Relaxed structures from a DFT study of a Ge dangling bond (backed by three Ge) near the interface of GeO2 on Ge(001)

They can include metastable forms and reference structures, such as a clean host or a free molecule. Learned potentials proposed many of the starting structures, and made any amorphous part.

A periodic cell (Ge248H11O126, charge -1), relaxed in HSE06:
385
Lattice="11.3532 11.3532 0 -11.3532 11.3532 0 0.4811 -0.3806 28.5721" pbc="T T T"
H -7.024 9.304 0.067
H 4.328 9.302 0.063
O -6.344 16.193 0.139
O 5.01 16.194 0.139
O -5.547 11.899 0.567
O 5.81 11.896 0.571
O -2.773 8.24 0.812
O -8.195 14.184 0.846
O 3.158 14.185 0.846
O -2.772 19.594 0.812
H -0.191 5.439 1.033
H -0.192 16.792 1.034
Ge 2.021 7.425 1.293
Ge -1.587 9.476 1.328
Ge -4.152 12.711 1.318
Ge 7.203 12.712 1.319
Ge 2.021 18.779 1.294
Ge -1.586 20.83 1.332
Ge 1.969 13.006 1.45
Ge -1.167 4.371 1.534
Ge -7.495 9.168 1.498
Ge 3.857 9.168 1.495
Ge -9.384 13.006 1.45
Ge -7.079 15.385 1.528
Ge 4.275 15.385 1.527
Ge -1.167 15.724 1.534
Ge -3.897 7.116 1.661
Ge -3.898 18.471 1.661
Ge 0.193 8.387 2.672
Ge -8.305 11.175 2.718
Ge -2.751 11.194 2.661
Ge 3.048 11.174 2.718
Ge 8.603 11.195 2.662
Ge 0.192 19.74 2.673
Ge 0.171 2.749 2.757
Ge 2.933 5.638 2.762
Ge -5.449 14.13 2.837
Ge 0.171 14.102 2.757
Ge 5.904 14.13 2.837
Ge 2.933 16.99 2.761
Ge -5.618 8.358 2.864
Ge 5.734 8.36 2.862
Ge -2.616 5.59 3.03
Ge -2.617 16.945 3.03
Ge -1.283 12.613 4.093
Ge 10.07 12.614 4.094
Ge 1.541 4.193 4.197
Ge -9.836 9.876 4.155
Ge -4.17 9.863 4.176
Ge 1.517 9.876 4.155
Ge 7.184 9.865 4.176
Ge -6.867 12.601 4.168
Ge 4.486 12.601 4.168
Ge 1.541 15.546 4.197
Ge -4.099 4.159 4.317
Ge 4.396 6.91 4.279
Ge -1.142 7.035 4.275
Ge -4.099 15.513 4.316
Ge 4.395 18.262 4.28
Ge -1.142 18.389 4.276
Ge -8.338 14.077 5.538
Ge 3.016 14.077 5.538
Ge -2.644 2.686 5.608
Ge -8.394 8.421 5.587
Ge 2.959 8.421 5.588
Ge -2.682 8.454 5.574
Ge 0.108 11.253 5.598
Ge -2.643 14.039 5.607
Ge -2.682 19.808 5.574
Ge 0.107 22.606 5.599
Ge 0.198 5.578 5.697
Ge -5.503 11.249 5.672
Ge 5.851 11.251 5.673
Ge -5.542 16.897 5.712
Ge 0.198 16.931 5.697
Ge 5.811 16.895 5.713
Ge -1.252 4.132 7.04
Ge -4.084 7.019 7.014
Ge -6.956 9.815 7.027
Ge -1.293 9.844 7.045
Ge 4.398 9.817 7.026
Ge 10.059 9.846 7.047
Ge -9.788 12.684 6.971
Ge 1.566 12.683 6.97
Ge -1.252 15.485 7.039
Ge -4.086 18.375 7.013
Ge 1.606 7.002 7.08
Ge -4.068 12.66 7.061
Ge 7.286 12.661 7.064
Ge -6.962 15.455 7.066
Ge 4.393 15.454 7.066
Ge 1.606 18.357 7.079
Ge -2.686 5.578 8.42
Ge -8.382 11.259 8.403
Ge 2.974 11.261 8.403
Ge 0.181 14.079 8.45
Ge -2.686 16.933 8.417
Ge 0.179 2.725 8.453
Ge 3.008 5.561 8.492
Ge -5.513 8.41 8.451
Ge 0.139 8.41 8.452
Ge 5.842 8.414 8.451
Ge -2.678 11.25 8.502
Ge 8.674 11.249 8.506
Ge -5.51 14.066 8.465
Ge 5.843 14.064 8.469
Ge 3.007 16.913 8.489
Ge 0.137 19.763 8.451
Ge -4.097 4.174 9.845
Ge -9.777 9.835 9.834
Ge 1.583 9.834 9.832
Ge -6.965 12.652 9.846
Ge -4.101 15.533 9.84
Ge -1.232 1.317 9.893
Ge 1.576 4.138 9.899
Ge -6.906 6.98 9.886
Ge -1.281 6.978 9.864
Ge 4.446 6.988 9.886
Ge -4.116 9.825 9.9
Ge 7.234 9.83 9.905
Ge -1.23 12.668 9.888
Ge 4.391 12.65 9.852
Ge 1.578 15.49 9.898
Ge -1.283 18.333 9.863
Ge -2.658 14.143 11.244
Ge 0.184 -0.134 11.29
Ge 3.016 2.715 11.313
Ge -2.663 2.782 11.257
Ge 0.14 5.568 11.288
Ge 5.848 5.555 11.305
Ge -8.343 8.435 11.258
Ge -2.691 8.392 11.307
Ge 3.019 8.445 11.266
Ge 8.661 8.391 11.306
Ge -5.581 11.241 11.284
Ge 0.197 11.227 11.283
Ge 5.771 11.241 11.296
Ge 3.014 14.068 11.313
Ge 0.138 16.919 11.283
Ge 5.841 16.893 11.308
Ge 1.594 7.006 12.635
Ge -4.152 12.745 12.571
Ge 7.199 12.741 12.592
Ge 1.59 18.355 12.635
Ge 1.622 1.251 12.719
Ge -1.256 4.159 12.74
Ge 4.423 4.152 12.738
Ge -4.121 6.966 12.725
Ge 7.223 6.988 12.733
Ge -1.215 9.8 12.686
Ge 10.117 9.805 12.699
Ge 1.636 12.597 12.724
Ge -1.257 15.514 12.739
Ge -6.979 9.836 12.762
Ge 4.374 9.842 12.783
Ge 4.429 15.486 12.752
Ge -2.723 11.319 13.882
Ge 8.59 11.287 13.917
Ge 0.21 2.681 14.082
Ge 2.974 5.611 14.094
Ge -5.579 8.368 14.141
Ge 0.245 8.384 14.128
Ge 0.22 14.04 14.069
Ge -5.499 14.071 14.142
Ge 2.961 16.947 14.086
Ge -2.685 16.957 14.147
Ge 0.228 19.726 14.119
Ge -2.688 5.591 14.16
Ge 5.79 8.395 14.172
Ge 5.829 14.034 14.175
Ge -8.369 11.232 14.277
Ge 3.014 11.262 14.306
Ge -4.047 9.865 15.299
Ge 7.196 9.958 15.408
Ge -1.286 12.609 15.363
Ge 10.046 12.602 15.36
Ge 1.615 4.126 15.479
Ge -1.183 6.968 15.536
Ge 1.627 15.458 15.491
Ge -1.196 18.327 15.547
Ge 4.26 7.059 15.618
Ge -6.84 12.621 15.642
Ge -4.101 15.526 15.557
Ge 7.251 15.499 15.556
Ge 4.27 18.374 15.61
Ge 1.581 9.768 15.718
Ge 4.605 12.531 15.74
Ge 1.537 21.125 15.715
Ge -2.183 8.952 16.546
Ge 9.108 8.959 16.525
Ge -0.446 10.769 16.701
Ge 10.862 10.762 16.706
Ge -2.407 2.88 16.788
Ge -2.408 14.243 16.775
Ge 3.328 3.048 16.902
Ge -0.012 5.276 16.874
Ge 5.629 5.476 16.864
Ge -5.328 11.135 16.889
Ge 3.357 14.354 16.89
Ge -0.01 16.622 16.865
Ge 5.637 16.8 16.868
Ge 6.359 11.439 17.187
O -1.257 4.104 17.302
Ge 3.009 8.461 17.312
O -1.257 15.453 17.303
Ge 2.946 19.75 17.267
O 4.49 4.257 17.49
O 4.472 15.615 17.491
H -4.433 11.984 17.791
H 0.593 5.662 18.206
O -4.957 6.403 18.164
O 6.409 6.385 18.176
O -2.921 8.794 18.158
O 8.434 8.768 18.164
H 0.586 17.005 18.201
Ge 4.852 9.817 18.326
O -0.521 11.485 18.335
O 10.845 11.485 18.339
O -2.887 13.514 18.322
O 8.498 13.512 18.341
O 2.546 2.466 18.379
Ge -6.647 9.718 18.374
O 2.525 13.83 18.369
O 2.114 7.464 18.572
O 2.108 18.779 18.568
O 3.941 11.038 19.258
O -7.377 11.064 19.261
O -0.652 7.499 19.354
O -0.653 18.819 19.36
O -5.828 8.719 19.595
O 5.514 8.718 19.587
O -4.61 15.234 19.563
O 6.748 15.242 19.559
Ge -4.978 7.202 19.716
Ge 6.372 7.217 19.715
Ge -2.141 8.389 19.656
O 1.109 9.733 19.725
Ge -2.138 19.72 19.657
O 1.119 21.059 19.689
Ge 0.985 7.999 19.8
Ge -3.102 14.366 19.817
Ge 8.252 14.366 19.825
Ge 0.979 19.328 19.797
Ge -0.272 10.783 19.899
Ge 11.095 10.763 19.893
Ge 2.621 2.958 20.046
Ge 2.617 14.308 20.035
O -1.724 4.002 20.206
O -1.717 15.344 20.188
O 3.857 4.157 20.283
O 3.853 15.51 20.273
O 1.123 3.733 20.448
O 7.97 7.448 20.433
O -3.384 7.458 20.425
O 9.731 9.825 20.483
O -1.645 9.851 20.484
O 1.128 15.095 20.458
Ge -5.839 15.766 20.703
Ge 5.509 15.756 20.697
O -5.701 6.126 20.905
O 5.653 6.134 20.907
Ge -7.367 11.578 20.91
Ge 3.975 11.568 20.894
O 0.186 0.679 20.964
O 0.151 12.068 20.959
O 2.893 12.92 21.047
O -8.46 12.918 21.052
O -3.316 13.262 21.149
O 8.031 13.264 21.156
Ge -0.382 3.873 21.303
O 5.595 12.043 21.349
Ge -0.382 15.232 21.299
O -5.75 12.056 21.351
O 1.257 7.552 21.467
O 1.262 18.909 21.468
O -7.83 10.235 21.908
O 3.506 10.25 21.925
O -0.422 5.383 22.125
Ge -4.776 13.279 22.105
Ge 6.564 13.268 22.101
O -0.434 16.751 22.107
O -5.466 14.884 22.166
O 5.878 14.876 22.16
Ge -0.075 1.064 22.639
O -0.639 2.704 22.562
O -5.67 8.401 22.583
O 5.679 8.41 22.585
Ge -0.087 12.437 22.642
O -0.649 14.08 22.573
Ge 0.441 6.719 22.775
Ge 0.437 18.073 22.773
Ge -6.916 9.497 23.185
Ge 4.43 9.504 23.187
O -1.237 11.316 23.258
O 10.126 11.298 23.254
O 3.413 2.872 23.634
O -0.901 7.533 23.601
O 3.411 14.23 23.634
O -0.898 18.89 23.605
O 1.323 0.99 23.681
O -3.647 6.413 23.698
O 1.316 12.354 23.677
O -4.375 12.897 23.741
O 6.967 12.897 23.74
O -3.647 17.773 23.694
Ge -5.235 7.164 23.765
Ge 6.117 7.171 23.761
O 1.716 6.272 23.885
O 1.715 17.623 23.879
H 3.923 3.585 24.029
O 4.675 6.144 23.967
H 3.925 14.94 24.029
O 4.674 17.495 23.968
O -8.101 8.625 24.12
O 3.25 8.627 24.125
O -6.295 10.812 24.148
O 5.053 10.808 24.166
Ge 2.112 2.246 24.597
Ge -2.113 6.712 24.59
Ge 3.195 6.941 24.554
O -3.411 10.387 24.612
O 7.941 10.389 24.606
Ge -4.776 11.471 24.644
Ge 6.574 11.471 24.645
Ge 2.111 13.603 24.597
Ge -2.115 18.068 24.589
Ge 3.192 18.292 24.552
O 0.985 3.534 24.901
Ge -1.806 11.076 24.894
Ge 9.545 11.075 24.889
O 0.984 14.891 24.903
O -1.316 5.245 25.114
O -1.317 16.599 25.11
O -5.31 8.215 25.17
O 6.043 8.215 25.17
O -0.896 9.785 25.608
O 10.448 9.787 25.619
H -1.817 12.344 25.722
H 9.534 12.351 25.706
Ge -0.121 4.309 25.981
O -2.623 7.615 26.01
O -8.546 12.886 26.029
O 2.803 12.885 26.027
Ge -0.124 15.665 25.981
O -2.625 18.966 26.012
O 3.081 6.695 26.282
O -4.929 12.024 26.293
O 6.434 12.023 26.297
O 3.077 18.049 26.279
Ge -4.255 8.003 26.523
Ge 7.096 8.002 26.523
O -9.67 10.231 26.468
O 1.687 10.227 26.472
O -0.979 3.017 26.8
O -0.982 14.372 26.8
O 0.488 7.754 26.936
Ge 0.185 9.461 26.907
O 0.487 19.11 26.937
Ge 0.183 20.817 26.91
Ge -8.689 11.519 27.08
Ge 2.665 11.519 27.08
O 0.842 5.12 27.203
O 0.837 16.476 27.203
O -4.947 6.606 27.29
O 6.403 6.604 27.29
Ge 1.741 6.624 27.429
Ge 1.739 17.978 27.43
O -4.455 9.448 27.48
O 6.897 9.444 27.483
O -7.152 10.777 27.452
O 4.203 10.781 27.456
Ge -5.415 10.929 27.546
Ge 5.941 10.928 27.548
O -3.244 4.34 27.678
O -3.246 15.693 27.679
Ge -1.996 3.228 28.22
Ge -1.998 14.581 28.221
Ge -4.404 5.412 28.446
O -0.511 9.914 28.447
Ge -4.406 16.766 28.447
O -9.553 12.009 28.512
O 1.801 12.01 28.512
O -0.504 21.27 28.454
O -2.737 13.014 28.552
O 8.619 13.014 28.553
